Relaxed point defects in CuYP2S6 (P21)

Each is one defect in a periodic cell, named by the atoms that it adds and removes. Nearby atoms may have rearranged, and its site needn't be the most stable one. Unless it was free, the lattice is the bulk crystal's, which may come from another functional.

S in place of one P atom (Cu6P11S37Y6, charge -1), loosely relaxed in r2SCAN:
60
Lattice="6.5124 7.3274 -0.09 6.3335 0 9.3706 6.6912 -7.3274 -9.5506" pbc="T T T"
Y 11.34 -2.021 -9.543
S 7.296 -5.183 -7.078
S 12.347 -1.628 -6.862
P 11.108 -0.094 -6.779
Cu 10.03 -4.547 -5.758
S 10.734 0.754 -4.974
S 9.09 -2.82 -4.712
Cu 9.829 -0.887 -3.781
S 7.251 1.954 -2.972
S 13.908 2.071 -2.989
P 8.58 -3.691 -2.939
P 8.522 3.453 -2.928
S 5.426 -2.364 -2.792
S 12.521 -1.479 -2.656
S 7.246 -2.001 -1.963
P 14.211 -2.137 -1.887
S 15.721 -0.699 -1.843
P 7.555 5.104 -1.775
S 10.149 -4.088 -1.694
S 2.551 -0.786 -1.626
S 9.578 -0.54 -1.6
S 10.027 2.94 -1.644
S 12.176 -6.627 -0.314
S 5.581 0.542 -0.279
S 12.359 0.699 -0.229
Y 8.317 1.391 -0.218
Y 14.875 1.789 -0.224
S 13.903 -2.989 -0.053
S 7.19 -2.926 -0.069
Y 11.229 -1.91 -0.104
Y 1.812 1.639 -0.083
Y 4.5 -2.176 -0.019
S 7.243 4.227 0.041
S 15.83 -0.513 1.4
P 11.905 -5.786 1.532
S 10.411 -4.332 1.533
S 10.292 2.823 1.503
S 9.414 -0.662 1.628
S 2.712 -0.627 1.581
P 5.341 1.398 1.567
P 11.945 1.542 1.571
S 3.856 2.881 1.58
S 13.592 2.394 2.292
S 7.055 1.966 2.35
S 5.559 -1.721 2.716
S 12.353 -1.607 2.663
P 4.329 -0.186 2.748
P 11.042 -0.148 2.754
Cu 16.411 2.753 3.635
Cu 9.913 2.674 3.731
S 3.956 0.734 4.534
S 10.619 0.711 4.555
S 8.896 4.376 4.717
S 8.87 -2.938 4.784
Cu 9.536 6.373 5.521
Cu 9.901 -1.104 5.699
P 8.457 3.531 6.524
S 7.171 2.038 6.572
S 12.187 5.762 6.821
S 10.042 3.049 7.728

S in place of one P atom (Cu6P11S37Y6, charge -3), relaxed in r2SCAN:
60
Lattice="6.5124 7.3274 -0.09 6.3335 0 9.3706 6.6912 -7.3274 -9.5506" pbc="T T T"
Y 11.363 -2.123 -9.454
S 7.25 -5.196 -7.003
S 12.369 -1.639 -6.764
P 11.086 -0.138 -6.712
Cu 10.238 -4.715 -5.704
S 10.634 0.714 -4.93
S 9.32 -3.024 -4.693
Cu 9.782 -1.005 -3.775
S 14.371 1.509 -3.197
P 8.735 -4.031 -2.986
S 7.32 2.009 -2.979
P 8.545 3.552 -2.972
S 12.549 -1.518 -2.676
S 7.211 -2.691 -2.504
S 5.408 -0.926 -2.423
P 14.19 -2.214 -1.836
S 10.154 3.121 -1.808
S 15.775 -0.876 -1.711
P 7.498 5.115 -1.747
S 10.296 -4.276 -1.637
S 2.372 -0.72 -1.618
S 9.426 -0.559 -1.644
S 7.039 -3.243 -0.516
S 12.328 0.631 -0.296
Y 8.397 1.448 -0.313
Y 14.891 1.663 -0.279
S 12.204 -6.728 -0.222
Y 4.603 -1.916 -0.193
Y 11.102 -1.937 -0.176
S 5.654 0.726 -0.207
S 13.811 -3.069 -0.024
Y 1.808 1.595 0.002
S 7.267 4.183 0.058
S 10.337 2.897 1.369
S 9.317 -0.642 1.52
S 15.839 -0.622 1.46
P 11.907 1.535 1.478
P 11.878 -5.832 1.588
S 10.365 -4.403 1.554
S 2.816 -0.583 1.63
P 5.456 1.516 1.657
S 3.866 2.896 1.65
S 13.587 2.307 2.219
S 7.144 2.099 2.491
S 5.73 -1.702 2.573
S 12.198 -1.589 2.649
P 4.495 -0.179 2.735
P 10.912 -0.095 2.677
Cu 9.785 2.765 3.56
Cu 16.328 2.734 3.658
S 10.404 0.794 4.414
S 4.156 0.613 4.588
S 8.82 -2.853 4.717
S 8.881 4.389 4.773
Cu 9.55 6.374 5.601
Cu 9.914 -1.121 5.691
S 7.117 2.023 6.588
P 8.435 3.479 6.557
S 12.07 5.647 6.872
S 10.006 2.942 7.761

S in place of one P atom (Cu6P11S37Y6, charge -5), relaxed in r2SCAN:
60
Lattice="6.5124 7.3274 -0.09 6.3335 0 9.3706 6.6912 -7.3274 -9.5506" pbc="T T T"
Y 11.381 -2.127 -9.448
S 7.537 -5.414 -6.977
S 12.327 -1.694 -6.753
P 11.253 -0.016 -6.812
Cu 10.119 -4.789 -5.768
S 10.734 0.812 -5.011
S 9.457 -3.023 -4.659
Cu 16.162 -0.936 -3.951
Cu 9.914 -0.922 -3.81
S 14.394 1.504 -3.232
P 8.794 -4.061 -2.992
S 7.393 1.961 -3.011
P 8.589 3.532 -2.988
S 7.248 -2.705 -2.59
S 12.527 -1.547 -2.561
S 5.441 -0.889 -2.491
P 14.189 -2.225 -1.754
S 10.214 3.112 -1.839
P 7.501 5.041 -1.764
S 15.775 -0.892 -1.701
S 9.461 -0.582 -1.657
S 10.319 -4.341 -1.619
S 2.364 -0.77 -1.642
S 6.969 -3.197 -0.604
Y 4.63 -1.897 -0.276
S 19.004 0.263 -0.294
Y 8.463 1.44 -0.35
S 12.311 0.6 -0.187
S 5.728 0.722 -0.194
Y 14.887 1.797 -0.118
Y 10.965 -2.043 -0.019
Y 1.847 1.543 0.023
S 7.28 4.11 0.041
S 13.865 -3.091 0.063
P 12.077 -5.743 1.428
S 15.936 -0.48 1.413
S 10.28 2.926 1.366
S 9.686 -3.87 1.523
S 9.21 -0.523 1.546
P 11.833 1.544 1.541
S 2.886 -0.662 1.575
S 3.898 2.86 1.616
P 5.482 1.504 1.67
S 13.463 2.343 2.32
S 5.793 -1.721 2.565
S 7.115 2.131 2.565
P 4.528 -0.225 2.711
P 10.801 -0.039 2.72
S 12.067 -1.552 2.751
Cu 9.653 2.804 3.541
Cu 16.305 2.761 3.542
S 10.278 0.854 4.453
S 4.131 0.565 4.557
S 8.824 -2.848 4.736
S 8.781 4.406 4.803
Cu 9.883 -1.097 5.721
S 7.072 2.022 6.631
P 8.394 3.47 6.597
S 12.092 5.502 6.789
S 10.008 2.902 7.719

S in place of one P atom (Cu6P11S37Y6, charge +2, atomic moments summing to 0.8 μB), relaxed in r2SCAN:
60
Lattice="6.5124 7.3274 -0.09 6.3335 0 9.3706 6.6912 -7.3274 -9.5506" pbc="T T T"
P 5.813 -6.049 -7.822
S 7.424 -5.265 -7.035
S 12.454 -1.773 -6.801
P 11.233 -0.244 -6.758
Cu 10.022 -4.618 -5.738
S 9.298 -2.299 -5.084
S 10.828 0.804 -5.02
Cu 9.074 -0.163 -3.897
S 9.683 -3.687 -3.697
S 7.531 1.666 -3.116
P 8.62 3.361 -3.059
S 7.809 -4.251 -2.908
S 5.778 -1.615 -2.566
S 12.416 -1.64 -2.61
P 14.171 -2.179 -1.86
S 15.619 -0.664 -1.861
P 7.55 4.962 -1.881
P 7.395 -2.439 -1.799
S 9.03 -1.146 -1.814
S 10.173 2.93 -1.797
S 2.548 -0.919 -1.734
S 10.378 -4.36 -0.719
S 12.39 -6.873 -0.275
S 5.609 0.57 -0.26
S 12.17 0.702 -0.333
Y 8.31 1.419 -0.198
Y 1.937 1.568 -0.124
S 7.265 4.085 -0.056
S 13.998 -3.013 0.002
Y 4.532 -2.131 -0.03
Y 11.393 -1.969 -0.023
Y 14.75 1.57 -0.012
Y 4.662 5.194 -0.041
S 7.119 -3.153 0.084
S 10.552 -4.535 1.377
S 9.353 -0.747 1.444
S 15.937 -0.624 1.432
S 2.75 -0.674 1.544
P 11.815 1.472 1.547
S 10.26 2.841 1.479
P 5.389 1.375 1.6
S 3.884 2.848 1.603
S 7.122 1.942 2.353
S 13.506 2.071 2.413
S 5.597 -1.782 2.681
S 12.236 -1.645 2.683
P 4.374 -0.255 2.718
P 10.892 -0.201 2.695
Cu 16.374 2.679 3.549
Cu 9.775 2.669 3.686
S 4.001 0.626 4.518
S 10.415 0.67 4.472
S 8.774 -3.005 4.617
S 8.81 4.371 4.714
Cu 9.395 -1.026 5.446
Cu 9.471 6.352 5.511
P 8.429 3.507 6.519
S 7.162 2.001 6.62
S 12.189 5.636 6.737
S 10.061 3.016 7.67

S in place of one P atom (Cu6P11S37Y6, charge -2, atomic moments summing to 0.7 μB), loosely relaxed in r2SCAN:
60
Lattice="6.5124 7.3274 -0.09 6.3335 0 9.3706 6.6912 -7.3274 -9.5506" pbc="T T T"
Y 11.384 -2.097 -9.474
S 7.256 -5.191 -7.014
S 12.384 -1.645 -6.776
P 11.095 -0.149 -6.718
Cu 10.209 -4.673 -5.714
S 10.638 0.699 -4.931
S 9.259 -2.991 -4.69
Cu 9.738 -0.981 -3.766
S 14.349 1.547 -3.205
P 8.737 -4.007 -2.988
S 7.348 2.017 -2.992
P 8.585 3.546 -2.978
S 12.535 -1.498 -2.666
S 6.907 -2.856 -2.466
S 5.568 -1.062 -2.471
P 14.18 -2.2 -1.836
S 10.188 3.123 -1.793
P 7.559 5.127 -1.775
S 15.772 -0.856 -1.73
S 10.264 -4.234 -1.631
S 2.474 -0.712 -1.63
S 9.29 -0.672 -1.634
S 6.986 -3.273 -0.445
S 12.277 0.662 -0.306
Y 8.419 1.445 -0.326
Y 14.893 1.629 -0.276
S 12.202 -6.712 -0.235
Y 11.084 -1.913 -0.172
S 5.673 0.683 -0.211
Y 4.594 -1.95 -0.104
S 13.795 -3.044 -0.023
Y 1.801 1.631 -0.017
S 7.312 4.219 0.039
S 15.843 -0.626 1.45
S 10.323 2.908 1.409
S 10.363 -4.41 1.545
S 9.323 -0.608 1.526
P 11.901 1.548 1.492
P 11.882 -5.833 1.587
S 2.807 -0.578 1.626
P 5.428 1.503 1.634
S 3.87 2.904 1.637
S 13.597 2.291 2.221
S 7.136 2.097 2.412
S 5.716 -1.702 2.595
S 12.211 -1.59 2.636
P 4.479 -0.175 2.745
P 10.928 -0.096 2.686
Cu 9.805 2.751 3.607
Cu 16.35 2.714 3.651
S 10.446 0.776 4.448
S 4.132 0.644 4.581
S 8.881 -2.863 4.718
S 8.876 4.394 4.767
Cu 9.559 6.377 5.593
Cu 9.979 -1.131 5.727
S 7.128 2.024 6.59
P 8.433 3.495 6.554
S 12.143 5.7 6.856
S 10.016 2.982 7.754
